Relaxed surfaces of GaTe (Fm-3m)

Miller indices refer to the conventional cell with roughly a = 5.8 Å. A slab's termination, or an adsorbate's site, needn't be the most stable one. Unless it was free, the lattice is the bulk crystal's, which may come from another functional.

A (111) slab (5 Ga and 5 Te atoms), relaxed in r2SCAN+rVV10 with the first 4 atoms held:
10
Lattice="4.1194 0 0 -2.0597 3.5675 0 0 0 29.3955" pbc="T T F"
Te 0 0 12.175
Ga 2.06 1.189 13.857
Te 0 2.378 15.539
Ga 0 0 17.22
Ga 4.119 0 6.966
Te 2.058 1.19 8.71
Ga 0 2.378 10.442
Te 2.061 1.188 18.776
Ga 2.061 1.188 21.355
Te 0.002 2.377 22.577

A (100) slab (5 Ga and 5 Te atoms), relaxed in r2SCAN+rVV10:
10
Lattice="4.1194 0 0 0 4.1194 0 0 0 25.9113" pbc="T T F"
Te 2.06 2.06 6.8
Ga 0 0 7.156
Ga 2.06 2.06 9.732
Te 0 0 9.939
Ga 0 0 12.956
Te 2.06 2.06 12.956
Te 0 0 15.972
Ga 2.06 2.06 16.179
Ga 0 0 18.755
Te 2.06 2.06 19.112

A (110) slab (16 Ga and 16 Te atoms), relaxed in r2SCAN+rVV10:
32
Lattice="7.1349 0 0 2.3783 6.7269 0 0 0 28.6778" pbc="T T F"
Te 2.086 1.477 6.749
Te 7.425 5.254 6.749
Ga 4.756 3.365 6.837
Ga 7.134 0.002 7.598
Ga 3.566 0.002 8.628
Ga 8.323 3.365 8.634
Te 5.851 1.809 9.076
Te 3.66 4.922 9.076
Te 2.374 1.692 11.108
Te 7.138 5.039 11.108
Ga 7.134 0.002 11.352
Ga 4.756 3.365 11.396
Ga 3.566 0.002 13.013
Ga 8.323 3.365 13.04
Te 5.94 1.699 13.316
Te 3.571 5.032 13.316
Te 2.373 1.699 15.292
Te 7.139 5.032 15.292
Ga 7.134 0.002 15.595
Ga 4.756 3.365 15.568
Ga 8.323 3.365 17.212
Ga 3.566 0.002 17.256
Te 5.941 1.692 17.5
Te 3.57 5.039 17.5
Te 2.283 1.809 19.532
Te 7.228 4.922 19.532
Ga 7.134 0.002 19.98
Ga 4.756 3.365 19.974
Ga 3.566 0.002 21.011
Ga 8.323 3.365 21.771
Te 5.654 1.477 21.859
Te 3.857 5.254 21.859

A (311) slab (18 Ga and 18 Te atoms), relaxed in r2SCAN+rVV10 with the first 18 atoms held:
36
Lattice="7.1349 0 0 2.3783 7.888 0 0 0 30.0685" pbc="T T F"
Ga 2.378 3.585 11.521
Ga 3.567 7.529 11.521
Te 3.567 1.076 12.4
Te 4.757 5.02 12.4
Ga 5.946 2.51 13.278
Ga 7.135 6.454 13.278
Te 0 0 14.156
Te 1.189 3.944 14.156
Ga 2.378 1.434 15.034
Ga 3.567 5.378 15.034
Te 4.757 2.868 15.913
Te 5.946 6.812 15.913
Ga 5.946 0.359 16.791
Ga 7.135 4.303 16.791
Te 1.189 1.793 17.669
Te 2.378 5.737 17.669
Ga 3.567 3.227 18.547
Ga 4.757 7.171 18.547
Te 7.363 4.306 6.948
Te 3.972 7.459 7.446
Ga 1.21 2.1 8.128
Ga 2.269 5.565 8.147
Te 3.603 3.276 8.65
Ga 6.057 4.611 9.567
Ga 4.677 0.7 9.715
Te 7.136 2.136 10.541
Te 8.372 6.095 10.586
Te 4.755 0.733 19.527
Te 5.898 4.661 19.482
Ga 7.215 2.169 20.354
Ga 8.213 6.146 20.501
Te 3.532 7.48 21.418
Ga 3.547 0.768 21.941
Ga 4.866 5.191 21.922
Te 3.163 3.297 22.623
Te 6.907 6.451 23.121
